Relaxed structures from a DFT study of an adlayer of EtCp on Ru(10-11)

They can include metastable forms and reference structures, such as a clean host or a free molecule. Learned potentials proposed many of the starting structures, and made any amorphous part.

A slab (C7H9Ru96), relaxed in rev-vdW-DF2 with the first 48 atoms held:
112
Lattice="12.7002 0 0 -2.2867 12.4927 0 0 0 27.5" pbc="T T F"
Ru -0.196 1.928 6
Ru 6.154 1.928 6
Ru 1.54 4.01 6
Ru 7.89 4.01 6
Ru 3.275 6.092 6
Ru 9.625 6.092 6
Ru -1.339 8.174 6
Ru 5.011 8.174 6
Ru 0.396 10.256 6
Ru 6.746 10.256 6
Ru 2.132 12.338 6
Ru 8.482 12.338 6
Ru 2.401 1.528 6.343
Ru 8.751 1.528 6.343
Ru 4.136 3.61 6.343
Ru 10.486 3.61 6.343
Ru -0.478 5.692 6.343
Ru 5.872 5.692 6.343
Ru 1.257 7.774 6.343
Ru 7.607 7.774 6.343
Ru 2.993 9.856 6.343
Ru 9.343 9.856 6.343
Ru -1.622 11.938 6.343
Ru 4.728 11.938 6.343
Ru 4.419 1.61 8.058
Ru 10.769 1.61 8.058
Ru -0.196 3.692 8.058
Ru 6.154 3.692 8.058
Ru 1.54 5.774 8.058
Ru 7.89 5.774 8.058
Ru 3.275 7.856 8.058
Ru 9.625 7.856 8.058
Ru -1.339 9.939 8.058
Ru 5.011 9.939 8.058
Ru 0.396 12.021 8.058
Ru 6.746 12.021 8.058
Ru 0.665 1.21 8.401
Ru 7.015 1.21 8.401
Ru 2.401 3.292 8.401
Ru 8.751 3.292 8.401
Ru 4.136 5.374 8.401
Ru 10.486 5.374 8.401
Ru -0.478 7.456 8.401
Ru 5.872 7.456 8.401
Ru 1.257 9.539 8.401
Ru 7.607 9.539 8.401
Ru 2.993 11.621 8.401
Ru 9.343 11.621 8.401
Ru 10.759 3.386 10.146
Ru -0.205 5.462 10.127
Ru 1.532 7.548 10.125
Ru 3.261 9.628 10.147
Ru 9.622 9.624 10.149
Ru 2.673 1.304 10.157
Ru 9.028 1.295 10.152
Ru 4.406 3.385 10.172
Ru 6.142 5.465 10.158
Ru 7.884 7.548 10.155
Ru -1.35 11.707 10.153
Ru 5.008 11.708 10.153
Ru 5.269 0.909 10.484
Ru 11.622 0.9 10.479
Ru 0.667 2.989 10.494
Ru 6.997 2.981 10.483
Ru 2.386 5.067 10.488
Ru 8.734 5.056 10.482
Ru 4.122 7.136 10.492
Ru 10.482 7.139 10.475
Ru -0.478 9.225 10.475
Ru 5.863 9.226 10.48
Ru 1.253 11.321 10.484
Ru 7.604 11.306 10.48
Ru 0.951 0.938 12.137
Ru 7.331 0.948 12.141
Ru 9.058 3.035 12.144
Ru 10.79 5.12 12.141
Ru -0.196 7.221 12.135
Ru 6.192 7.219 12.139
Ru 1.564 9.284 12.141
Ru 7.915 9.287 12.143
Ru 3.302 11.365 12.144
Ru 9.645 11.364 12.142
Ru 2.718 3.027 12.21
Ru 4.449 5.119 12.197
Ru 3.535 0.52 12.424
Ru 9.889 0.576 12.43
Ru 5.329 2.623 12.437
Ru 11.605 2.649 12.417
Ru 7.065 4.755 12.421
Ru 8.756 6.828 12.426
Ru 4.139 8.929 12.417
Ru 10.482 8.906 12.426
Ru -0.487 10.977 12.425
Ru 5.869 10.99 12.428
Ru 0.612 4.75 12.482
Ru 2.377 6.869 12.485
C 1.868 3.94 14.239
C 3.383 5.776 14.241
C 3.229 3.382 14.301
C 4.166 4.535 14.268
C 1.94 5.426 14.281
H 1.061 3.405 14.747
H 5.098 4.497 14.842
H 3.765 6.66 14.756
H 1.275 5.977 14.949
H 2.85 1.361 14.954
H 4.56 1.823 14.978
C 3.539 2.194 15.194
C 3.431 2.541 16.686
H 2.411 2.865 16.942
H 4.123 3.354 16.953
H 3.678 1.667 17.305

A slab (C7H9Ru96), relaxed in rev-vdW-DF2 with the first 48 atoms held:
112
Lattice="12.7002 0 0 -2.2867 12.4927 0 0 0 27.5" pbc="T T F"
Ru -0.196 1.928 6
Ru 6.154 1.928 6
Ru 1.54 4.01 6
Ru 7.89 4.01 6
Ru 3.275 6.092 6
Ru 9.625 6.092 6
Ru -1.339 8.174 6
Ru 5.011 8.174 6
Ru 0.396 10.256 6
Ru 6.746 10.256 6
Ru 2.132 12.338 6
Ru 8.482 12.338 6
Ru 2.401 1.528 6.343
Ru 8.751 1.528 6.343
Ru 4.136 3.61 6.343
Ru 10.486 3.61 6.343
Ru -0.478 5.692 6.343
Ru 5.872 5.692 6.343
Ru 1.257 7.774 6.343
Ru 7.607 7.774 6.343
Ru 2.993 9.856 6.343
Ru 9.343 9.856 6.343
Ru -1.622 11.938 6.343
Ru 4.728 11.938 6.343
Ru 4.419 1.61 8.058
Ru 10.769 1.61 8.058
Ru -0.196 3.692 8.058
Ru 6.154 3.692 8.058
Ru 1.54 5.774 8.058
Ru 7.89 5.774 8.058
Ru 3.275 7.856 8.058
Ru 9.625 7.856 8.058
Ru -1.339 9.939 8.058
Ru 5.011 9.939 8.058
Ru 0.396 12.021 8.058
Ru 6.746 12.021 8.058
Ru 0.665 1.21 8.401
Ru 7.015 1.21 8.401
Ru 2.401 3.292 8.401
Ru 8.751 3.292 8.401
Ru 4.136 5.374 8.401
Ru 10.486 5.374 8.401
Ru -0.478 7.456 8.401
Ru 5.872 7.456 8.401
Ru 1.257 9.539 8.401
Ru 7.607 9.539 8.401
Ru 2.993 11.621 8.401
Ru 9.343 11.621 8.401
Ru 2.677 1.304 10.149
Ru 9.024 1.3 10.139
Ru 4.416 3.378 10.15
Ru 5.003 11.711 10.137
Ru 10.757 3.382 10.15
Ru -0.2 5.465 10.153
Ru 6.141 5.46 10.151
Ru 1.53 7.542 10.153
Ru 7.882 7.543 10.155
Ru 3.266 9.63 10.151
Ru 9.624 9.623 10.181
Ru -1.346 11.711 10.153
Ru 5.279 0.893 10.48
Ru 11.62 0.89 10.49
Ru 0.656 2.986 10.481
Ru 7.013 2.976 10.48
Ru 2.396 5.06 10.479
Ru 8.747 5.067 10.487
Ru 4.121 7.145 10.48
Ru 10.471 7.149 10.476
Ru -0.493 9.238 10.482
Ru 5.867 9.23 10.486
Ru 1.246 11.306 10.487
Ru 7.604 11.308 10.476
Ru 0.977 0.993 12.133
Ru 7.311 0.963 12.147
Ru 2.708 3.046 12.143
Ru 4.434 5.116 12.144
Ru 10.794 5.13 12.145
Ru -0.183 7.209 12.138
Ru 6.145 7.189 12.134
Ru 1.556 9.278 12.146
Ru 9.053 3.045 12.152
Ru 7.893 9.253 12.174
Ru 3.292 11.366 12.152
Ru 9.68 11.385 12.192
Ru 3.547 0.59 12.417
Ru 5.277 2.66 12.427
Ru 11.628 2.687 12.423
Ru 0.66 4.749 12.432
Ru 7.002 4.736 12.421
Ru 2.39 6.824 12.43
Ru 8.723 6.753 12.424
Ru 4.108 8.898 12.424
Ru -0.411 11.021 12.428
Ru 5.829 10.992 12.45
Ru 9.882 0.616 12.451
Ru 10.521 8.871 12.518
C 7.473 10.44 14.073
C 8.43 11.581 14.083
C 8.248 9.218 14.3
C 9.777 11.053 14.331
C 9.681 9.569 14.404
H 10.427 0.056 14.558
H 6.471 10.543 14.552
H 0.414 0.364 14.843
H 7.827 8.347 14.809
H -0.874 11.399 14.907
H 10.319 9.027 15.118
C -1.888 11.793 15.141
C -2.137 11.673 16.652
H 9.578 12.085 16.916
H 10.594 10.624 16.98
H -1.373 12.228 17.213

A slab (C7H9Ru96), relaxed in rev-vdW-DF2 with the first 48 atoms held:
112
Lattice="12.7002 0 0 -2.2867 12.4927 0 0 0 27.5" pbc="T T F"
Ru -0.196 1.928 6
Ru 6.154 1.928 6
Ru 1.54 4.01 6
Ru 7.89 4.01 6
Ru 3.275 6.092 6
Ru 9.625 6.092 6
Ru -1.339 8.174 6
Ru 5.011 8.174 6
Ru 0.396 10.256 6
Ru 6.746 10.256 6
Ru 2.132 12.338 6
Ru 8.482 12.338 6
Ru 2.401 1.528 6.343
Ru 8.751 1.528 6.343
Ru 4.136 3.61 6.343
Ru 10.486 3.61 6.343
Ru -0.478 5.692 6.343
Ru 5.872 5.692 6.343
Ru 1.257 7.774 6.343
Ru 7.607 7.774 6.343
Ru 2.993 9.856 6.343
Ru 9.343 9.856 6.343
Ru -1.622 11.938 6.343
Ru 4.728 11.938 6.343
Ru 4.419 1.61 8.058
Ru 10.769 1.61 8.058
Ru -0.196 3.692 8.058
Ru 6.154 3.692 8.058
Ru 1.54 5.774 8.058
Ru 7.89 5.774 8.058
Ru 3.275 7.856 8.058
Ru 9.625 7.856 8.058
Ru -1.339 9.939 8.058
Ru 5.011 9.939 8.058
Ru 0.396 12.021 8.058
Ru 6.746 12.021 8.058
Ru 0.665 1.21 8.401
Ru 7.015 1.21 8.401
Ru 2.401 3.292 8.401
Ru 8.751 3.292 8.401
Ru 4.136 5.374 8.401
Ru 10.486 5.374 8.401
Ru -0.478 7.456 8.401
Ru 5.872 7.456 8.401
Ru 1.257 9.539 8.401
Ru 7.607 9.539 8.401
Ru 2.993 11.621 8.401
Ru 9.343 11.621 8.401
Ru 4.409 3.387 10.145
Ru 6.143 5.466 10.117
Ru 7.883 7.547 10.127
Ru 3.272 9.624 10.149
Ru 9.612 9.627 10.146
Ru 2.681 1.294 10.151
Ru 9.023 1.303 10.158
Ru 10.758 3.381 10.185
Ru -0.211 5.463 10.157
Ru 1.533 7.548 10.154
Ru -1.342 11.705 10.152
Ru 5.001 11.706 10.154
Ru 5.274 0.9 10.48
Ru 11.618 0.904 10.48
Ru 0.65 2.983 10.479
Ru 7.018 2.989 10.493
Ru 2.383 5.057 10.482
Ru 8.74 5.068 10.493
Ru 4.132 7.138 10.473
Ru 10.473 7.129 10.496
Ru -0.487 9.226 10.479
Ru 5.871 9.225 10.475
Ru 1.255 11.305 10.48
Ru 7.604 11.319 10.482
Ru 0.987 0.942 12.131
Ru 7.305 0.937 12.141
Ru 2.708 3.036 12.142
Ru 4.44 5.119 12.139
Ru -0.161 7.224 12.139
Ru 6.152 7.224 12.132
Ru 1.564 9.287 12.142
Ru 7.912 9.286 12.14
Ru 3.296 11.363 12.143
Ru 9.651 11.365 12.143
Ru 9.047 3.037 12.199
Ru 10.806 5.101 12.228
Ru 9.887 0.525 12.421
Ru 3.542 0.578 12.427
Ru 5.255 2.649 12.417
Ru 11.682 2.609 12.445
Ru 0.718 4.764 12.42
Ru 2.408 6.83 12.425
Ru 4.132 8.907 12.427
Ru 10.488 8.93 12.417
Ru -0.481 10.989 12.429
Ru 5.866 10.98 12.426
Ru 6.958 4.763 12.482
Ru 8.734 6.874 12.483
C 9.764 5.783 14.243
C 9.478 3.426 14.287
C 8.147 4.037 14.259
C 10.497 4.506 14.329
C 8.301 5.511 14.288
H -0.203 2.483 14.49
H 9.627 2.5 14.848
H 7.322 3.54 14.775
H 10.181 6.653 14.756
H -0.193 5.059 14.907
H 7.659 6.106 14.941
C 11.695 4.394 15.262
C -0.48 2.977 15.457
H 11.495 2.324 15.963
H 0.45 2.977 16.044
H 11.395 4.797 16.25

A slab (C7H9Ru96), relaxed in rev-vdW-DF2 with the first 48 atoms held:
112
Lattice="12.7002 0 0 -2.2867 12.4927 0 0 0 27.5" pbc="T T F"
Ru -0.196 1.928 6
Ru 6.154 1.928 6
Ru 1.54 4.01 6
Ru 7.89 4.01 6
Ru 3.275 6.092 6
Ru 9.625 6.092 6
Ru -1.339 8.174 6
Ru 5.011 8.174 6
Ru 0.396 10.256 6
Ru 6.746 10.256 6
Ru 2.132 12.338 6
Ru 8.482 12.338 6
Ru 2.401 1.528 6.343
Ru 8.751 1.528 6.343
Ru 4.136 3.61 6.343
Ru 10.486 3.61 6.343
Ru -0.478 5.692 6.343
Ru 5.872 5.692 6.343
Ru 1.257 7.774 6.343
Ru 7.607 7.774 6.343
Ru 2.993 9.856 6.343
Ru 9.343 9.856 6.343
Ru -1.622 11.938 6.343
Ru 4.728 11.938 6.343
Ru 4.419 1.61 8.058
Ru 10.769 1.61 8.058
Ru -0.196 3.692 8.058
Ru 6.154 3.692 8.058
Ru 1.54 5.774 8.058
Ru 7.89 5.774 8.058
Ru 3.275 7.856 8.058
Ru 9.625 7.856 8.058
Ru -1.339 9.939 8.058
Ru 5.011 9.939 8.058
Ru 0.396 12.021 8.058
Ru 6.746 12.021 8.058
Ru 0.665 1.21 8.401
Ru 7.015 1.21 8.401
Ru 2.401 3.292 8.401
Ru 8.751 3.292 8.401
Ru 4.136 5.374 8.401
Ru 10.486 5.374 8.401
Ru -0.478 7.456 8.401
Ru 5.872 7.456 8.401
Ru 1.257 9.539 8.401
Ru 7.607 9.539 8.401
Ru 2.993 11.621 8.401
Ru 9.343 11.621 8.401
Ru 2.675 1.3 10.139
Ru 4.41 3.381 10.139
Ru 9.028 1.3 10.154
Ru 10.762 3.387 10.15
Ru -0.199 5.459 10.151
Ru 6.143 5.465 10.151
Ru 1.526 7.543 10.15
Ru 7.885 7.547 10.152
Ru 3.267 9.624 10.154
Ru 9.617 9.624 10.152
Ru -1.349 11.712 10.151
Ru 5.01 11.704 10.183
Ru 5.276 0.896 10.476
Ru 11.618 0.895 10.487
Ru 0.664 2.976 10.481
Ru 7.006 2.978 10.486
Ru 2.399 5.057 10.481
Ru 8.742 5.07 10.48
Ru 4.132 7.149 10.487
Ru 10.482 7.143 10.48
Ru -0.493 9.227 10.48
Ru 5.856 9.232 10.478
Ru 1.252 11.312 10.486
Ru 7.594 11.316 10.477
Ru 2.699 3.044 12.147
Ru 9.062 3.072 12.134
Ru 10.794 5.129 12.144
Ru -0.181 7.198 12.144
Ru 6.179 7.214 12.145
Ru 1.53 9.272 12.134
Ru 7.905 9.291 12.136
Ru 9.637 11.362 12.146
Ru 0.964 0.958 12.153
Ru 7.349 0.977 12.176
Ru 4.439 5.126 12.153
Ru 3.281 11.334 12.176
Ru 9.955 0.616 12.425
Ru 11.63 2.671 12.421
Ru 0.663 4.741 12.428
Ru 7.014 4.768 12.424
Ru 2.387 6.819 12.421
Ru 8.744 6.831 12.431
Ru 4.106 8.836 12.425
Ru 10.476 8.908 12.431
Ru -0.507 10.981 12.424
Ru 3.503 0.579 12.45
Ru 5.269 2.696 12.45
Ru 5.906 10.956 12.521
C 5.167 0.019 14.072
C 6.123 1.161 14.072
C 7.463 0.611 14.299
C 3.658 11.29 14.3
C 5.097 11.627 14.445
H 4.166 0.123 14.551
H 5.844 2.127 14.554
H 8.242 1.186 14.808
H 3.23 10.422 14.809
H 5.841 9.837 15.389
H 6.994 11.173 15.372
C 5.927 10.93 15.512
C 5.483 11.331 16.929
H 4.426 11.079 17.099
H 5.604 12.412 17.091
H 6.083 10.804 17.684

A slab (C7H9Ru96), relaxed in rev-vdW-DF2 with the first 48 atoms held:
112
Lattice="12.7002 0 0 -2.2867 12.4927 0 0 0 27.5" pbc="T T F"
Ru -0.196 1.928 6
Ru 6.154 1.928 6
Ru 1.54 4.01 6
Ru 7.89 4.01 6
Ru 3.275 6.092 6
Ru 9.625 6.092 6
Ru -1.339 8.174 6
Ru 5.011 8.174 6
Ru 0.396 10.256 6
Ru 6.746 10.256 6
Ru 2.132 12.338 6
Ru 8.482 12.338 6
Ru 2.401 1.528 6.343
Ru 8.751 1.528 6.343
Ru 4.136 3.61 6.343
Ru 10.486 3.61 6.343
Ru -0.478 5.692 6.343
Ru 5.872 5.692 6.343
Ru 1.257 7.774 6.343
Ru 7.607 7.774 6.343
Ru 2.993 9.856 6.343
Ru 9.343 9.856 6.343
Ru -1.622 11.938 6.343
Ru 4.728 11.938 6.343
Ru 4.419 1.61 8.058
Ru 10.769 1.61 8.058
Ru -0.196 3.692 8.058
Ru 6.154 3.692 8.058
Ru 1.54 5.774 8.058
Ru 7.89 5.774 8.058
Ru 3.275 7.856 8.058
Ru 9.625 7.856 8.058
Ru -1.339 9.939 8.058
Ru 5.011 9.939 8.058
Ru 0.396 12.021 8.058
Ru 6.746 12.021 8.058
Ru 0.665 1.21 8.401
Ru 7.015 1.21 8.401
Ru 2.401 3.292 8.401
Ru 8.751 3.292 8.401
Ru 4.136 5.374 8.401
Ru 10.486 5.374 8.401
Ru -0.478 7.456 8.401
Ru 5.872 7.456 8.401
Ru 1.257 9.539 8.401
Ru 7.607 9.539 8.401
Ru 2.993 11.621 8.401
Ru 9.343 11.621 8.401
Ru -0.205 5.468 10.147
Ru 1.53 7.544 10.127
Ru 3.267 9.629 10.126
Ru -1.343 11.706 10.15
Ru 4.998 11.71 10.147
Ru 2.673 1.296 10.155
Ru 9.03 1.298 10.153
Ru 4.409 3.385 10.158
Ru 10.763 3.377 10.153
Ru 6.141 5.467 10.171
Ru 7.878 7.547 10.158
Ru 9.62 9.63 10.155
Ru 5.276 0.909 10.482
Ru 11.626 0.896 10.48
Ru 0.656 2.981 10.481
Ru 7.006 2.992 10.485
Ru 2.398 5.069 10.49
Ru 8.732 5.063 10.486
Ru 10.469 7.139 10.482
Ru 4.12 7.152 10.483
Ru -0.483 9.221 10.474
Ru 5.859 9.222 10.49
Ru 1.256 11.308 10.474
Ru 7.599 11.31 10.481
Ru 0.968 0.953 12.143
Ru 7.322 0.954 12.144
Ru 2.691 3.02 12.139
Ru 9.063 3.032 12.143
Ru 10.794 5.118 12.144
Ru -0.169 7.199 12.14
Ru 1.541 9.302 12.134
Ru 7.928 9.302 12.139
Ru 3.301 11.363 12.14
Ru 9.651 11.369 12.143
Ru 4.445 5.11 12.193
Ru 6.186 7.201 12.192
Ru 3.54 0.567 12.426
Ru 9.891 0.58 12.429
Ru 5.271 2.603 12.421
Ru 11.624 2.659 12.429
Ru 0.64 4.732 12.418
Ru 7.054 4.707 12.444
Ru 8.801 6.838 12.422
Ru 10.493 8.909 12.426
Ru -0.481 10.988 12.426
Ru 5.874 11.01 12.418
Ru 2.358 6.835 12.489
Ru 4.112 8.943 12.488
C 3.635 6.006 14.224
C 5.149 7.84 14.223
C 5.001 5.46 14.261
C 5.944 6.601 14.262
C 3.698 7.495 14.315
H 2.842 5.458 14.74
H 5.535 8.722 14.74
H 5.212 4.557 14.843
H 6.869 6.566 14.844
H 1.792 7.933 15.226
H 2.92 9.287 15.224
C 2.853 8.197 15.373
C 3.294 7.831 16.797
H 3.208 6.749 16.976
H 4.34 8.121 16.977
H 2.667 8.348 17.537

A slab (C14H18Ru96), relaxed in rev-vdW-DF2 with the first 48 atoms held:
128
Lattice="12.7002 0 0 -2.2867 12.4927 0 0 0 27.5" pbc="T T F"
Ru -0.196 1.928 6
Ru 6.154 1.928 6
Ru 1.54 4.01 6
Ru 7.89 4.01 6
Ru 3.275 6.092 6
Ru 9.625 6.092 6
Ru -1.339 8.174 6
Ru 5.011 8.174 6
Ru 0.396 10.256 6
Ru 6.746 10.256 6
Ru 2.132 12.338 6
Ru 8.482 12.338 6
Ru 2.401 1.528 6.343
Ru 8.751 1.528 6.343
Ru 4.136 3.61 6.343
Ru 10.486 3.61 6.343
Ru -0.478 5.692 6.343
Ru 5.872 5.692 6.343
Ru 1.257 7.774 6.343
Ru 7.607 7.774 6.343
Ru 2.993 9.856 6.343
Ru 9.343 9.856 6.343
Ru -1.622 11.938 6.343
Ru 4.728 11.938 6.343
Ru 4.419 1.61 8.058
Ru 10.769 1.61 8.058
Ru -0.196 3.692 8.058
Ru 6.154 3.692 8.058
Ru 1.54 5.774 8.058
Ru 7.89 5.774 8.058
Ru 3.275 7.856 8.058
Ru 9.625 7.856 8.058
Ru -1.339 9.939 8.058
Ru 5.011 9.939 8.058
Ru 0.396 12.021 8.058
Ru 6.746 12.021 8.058
Ru 0.665 1.21 8.401
Ru 7.015 1.21 8.401
Ru 2.401 3.292 8.401
Ru 8.751 3.292 8.401
Ru 4.136 5.374 8.401
Ru 10.486 5.374 8.401
Ru -0.478 7.456 8.401
Ru 5.872 7.456 8.401
Ru 1.257 9.539 8.401
Ru 7.607 9.539 8.401
Ru 2.993 11.621 8.401
Ru 9.343 11.621 8.401
Ru 2.681 1.3 10.145
Ru 9.019 1.304 10.134
Ru 4.412 3.384 10.142
Ru 6.136 5.46 10.118
Ru 7.88 7.548 10.128
Ru 3.27 9.627 10.147
Ru 5.001 11.706 10.139
Ru 10.753 3.386 10.181
Ru -0.209 5.466 10.155
Ru 1.531 7.545 10.151
Ru 9.616 9.626 10.169
Ru -1.341 11.706 10.151
Ru 5.279 0.896 10.477
Ru 11.614 0.897 10.489
Ru 0.647 2.986 10.476
Ru 7.025 2.985 10.489
Ru 2.385 5.054 10.478
Ru 8.741 5.079 10.502
Ru 4.124 7.137 10.473
Ru 10.467 7.134 10.496
Ru -0.494 9.234 10.475
Ru 5.875 9.225 10.48
Ru 1.252 11.3 10.484
Ru 7.608 11.318 10.477
Ru 7.304 0.938 12.14
Ru 0.997 0.968 12.121
Ru 2.711 3.039 12.139
Ru 4.432 5.111 12.139
Ru -0.165 7.228 12.135
Ru 6.131 7.198 12.123
Ru 1.562 9.277 12.14
Ru 3.293 11.361 12.149
Ru 9.055 3.031 12.208
Ru 10.811 5.105 12.234
Ru 7.893 9.248 12.17
Ru 9.688 11.382 12.193
Ru 3.549 0.586 12.417
Ru 9.879 0.564 12.441
Ru 5.259 2.643 12.417
Ru 11.687 2.634 12.438
Ru 0.718 4.764 12.42
Ru 2.403 6.827 12.428
Ru 4.113 8.893 12.425
Ru -0.409 11.011 12.427
Ru 6.95 4.741 12.477
Ru 8.714 6.782 12.47
Ru 10.52 8.888 12.503
Ru 5.831 10.978 12.452
C 7.463 10.448 14.071
C 8.431 11.576 14.082
C 9.491 3.416 14.291
C 8.145 3.991 14.262
C 10.484 4.519 14.341
C 8.263 5.468 14.303
C 9.717 5.777 14.264
C 8.225 9.215 14.291
C 9.774 11.035 14.331
C 9.665 9.552 14.396
H -0.156 2.584 14.528
H 10.437 0.051 14.563
H 6.463 10.558 14.555
H 9.661 2.491 14.848
H 7.329 3.468 14.767
H 10.117 6.649 14.787
H 7.788 8.361 14.813
H 0.458 0.317 14.853
H -0.241 5.137 14.962
H 7.6 6.036 14.961
H -0.891 11.319 14.975
H 10.294 9.014 15.124
C -1.895 11.754 15.168
C 11.665 4.444 15.3
C -0.463 3.046 15.5
H 11.523 2.366 15.988
H 0.454 3.074 16.107
H 11.328 4.83 16.284
C 10.495 11.67 16.669
H 9.516 12.122 16.891
H 10.47 10.626 17.016
H -1.442 12.204 17.253

A slab (C14H18Ru96), relaxed in rev-vdW-DF2 with the first 48 atoms held:
128
Lattice="12.7002 0 0 -2.2867 12.4927 0 0 0 27.5" pbc="T T F"
Ru -0.196 1.928 6
Ru 6.154 1.928 6
Ru 1.54 4.01 6
Ru 7.89 4.01 6
Ru 3.275 6.092 6
Ru 9.625 6.092 6
Ru -1.339 8.174 6
Ru 5.011 8.174 6
Ru 0.396 10.256 6
Ru 6.746 10.256 6
Ru 2.132 12.338 6
Ru 8.482 12.338 6
Ru 2.401 1.528 6.343
Ru 8.751 1.528 6.343
Ru 4.136 3.61 6.343
Ru 10.486 3.61 6.343
Ru -0.478 5.692 6.343
Ru 5.872 5.692 6.343
Ru 1.257 7.774 6.343
Ru 7.607 7.774 6.343
Ru 2.993 9.856 6.343
Ru 9.343 9.856 6.343
Ru -1.622 11.938 6.343
Ru 4.728 11.938 6.343
Ru 4.419 1.61 8.058
Ru 10.769 1.61 8.058
Ru -0.196 3.692 8.058
Ru 6.154 3.692 8.058
Ru 1.54 5.774 8.058
Ru 7.89 5.774 8.058
Ru 3.275 7.856 8.058
Ru 9.625 7.856 8.058
Ru -1.339 9.939 8.058
Ru 5.011 9.939 8.058
Ru 0.396 12.021 8.058
Ru 6.746 12.021 8.058
Ru 0.665 1.21 8.401
Ru 7.015 1.21 8.401
Ru 2.401 3.292 8.401
Ru 8.751 3.292 8.401
Ru 4.136 5.374 8.401
Ru 10.486 5.374 8.401
Ru -0.478 7.456 8.401
Ru 5.872 7.456 8.401
Ru 1.257 9.539 8.401
Ru 7.607 9.539 8.401
Ru 2.993 11.621 8.401
Ru 9.343 11.621 8.401
Ru 2.678 1.3 10.136
Ru 9.024 1.302 10.148
Ru 4.409 3.379 10.148
Ru 6.144 5.471 10.144
Ru 7.877 7.543 10.124
Ru 9.616 9.633 10.123
Ru -1.354 11.712 10.129
Ru 5.006 11.709 10.147
Ru 10.761 3.384 10.153
Ru -0.216 5.465 10.17
Ru 1.522 7.55 10.161
Ru 3.274 9.626 10.182
Ru 5.272 0.887 10.486
Ru 11.633 0.907 10.48
Ru 0.66 2.985 10.481
Ru 7.005 2.988 10.477
Ru 2.382 5.07 10.488
Ru 8.754 5.067 10.488
Ru 4.109 7.144 10.472
Ru 10.466 7.151 10.49
Ru -0.489 9.216 10.508
Ru 5.858 9.229 10.476
Ru 1.25 11.305 10.476
Ru 7.602 11.303 10.477
Ru 0.97 0.958 12.143
Ru 7.329 0.986 12.127
Ru 2.719 3.035 12.147
Ru 9.042 3.021 12.134
Ru 4.449 5.125 12.14
Ru 6.17 7.206 12.133
Ru 7.89 9.293 12.133
Ru 9.653 11.361 12.143
Ru 10.792 5.098 12.205
Ru -0.189 7.178 12.201
Ru 1.564 9.264 12.182
Ru 3.339 11.39 12.192
Ru 9.896 0.574 12.412
Ru 11.629 2.599 12.424
Ru 5.282 2.683 12.425
Ru 0.711 4.698 12.429
Ru 6.991 4.734 12.419
Ru 2.429 6.764 12.417
Ru -0.503 11.017 12.439
Ru 5.941 11.017 12.421
Ru 3.536 0.619 12.451
Ru 8.687 6.824 12.483
Ru 4.186 8.877 12.522
Ru 10.442 8.935 12.487
C 1.151 10.46 14.074
C 2.101 11.606 14.077
C 9.891 6 14.245
C -1.267 7.812 14.231
C 11.241 5.418 14.303
C -0.504 6.555 14.261
C 9.984 7.482 14.285
C 1.94 9.243 14.298
C 3.452 11.092 14.332
C 3.371 9.608 14.406
H 4.091 0.083 14.547
H 0.158 10.577 14.565
H 9.073 5.473 14.744
H 6.772 0.413 14.846
H 0.422 6.491 14.845
H 1.54 8.376 14.828
H -0.883 8.681 14.771
H 10.817 3.417 14.982
H -0.163 3.836 14.989
H 9.331 8.045 14.955
H 5.485 11.453 14.954
H 4.008 9.075 15.129
C 11.527 4.234 15.209
C 4.466 11.846 15.158
C 11.437 4.602 16.697
C 4.174 11.744 16.662
H 3.182 12.162 16.894
H 10.426 4.954 16.955
H -0.551 5.401 16.953
H 4.19 10.699 17.003
H 4.923 12.303 17.24
H 11.665 3.73 17.326
